Relaxed structures: Fm-3m Al(111) on Fm-3m Rh(111)

1 cell of Al(111) on 1 of Rh(111), with [1-10] along [10-1]; the film is strained by −4.6% and −4.6% in the plane and +3.5% along its normal. The learned potential PET-MAD placed the film on the substrate, for up to three pairs of terminations. DFT then relaxed up to 6 Å on each side of the interface, with the rest of the substrate held and the rest of the film rigid, and the same atoms of each slab alone.

The interface (Al6Rh6), relaxed in r2SCAN+rVV10:
12
Lattice="2.6831 0 0 -1.3416 2.3237 0 0 0 38.4" pbc="T T F"
Rh 1.344 0.774 6.867
Rh 0.001 1.547 9.006
Rh 0.006 0.005 11.169
Rh 1.347 0.778 13.357
Rh 0.007 1.55 15.521
Rh -0.004 0.006 17.765
Al -0.005 1.556 19.741
Al 1.343 0.776 22.09
Al -1.306 2.305 24.475
Al 0.036 1.53 26.853
Al 1.378 0.75 29.227
Al -1.305 2.304 31.602

The strained slab of Fm-3m Al(111) alone (Al6), relaxed in r2SCAN+rVV10:
6
Lattice="2.6831 0 0 -1.3416 2.3237 0 0 0 25.6" pbc="T T F"
Al 0.019 1.54 6.782
Al 1.345 0.775 9.216
Al -1.329 2.318 11.616
Al 0.012 1.543 13.994
Al 1.355 0.764 16.368
Al -1.328 2.317 18.743
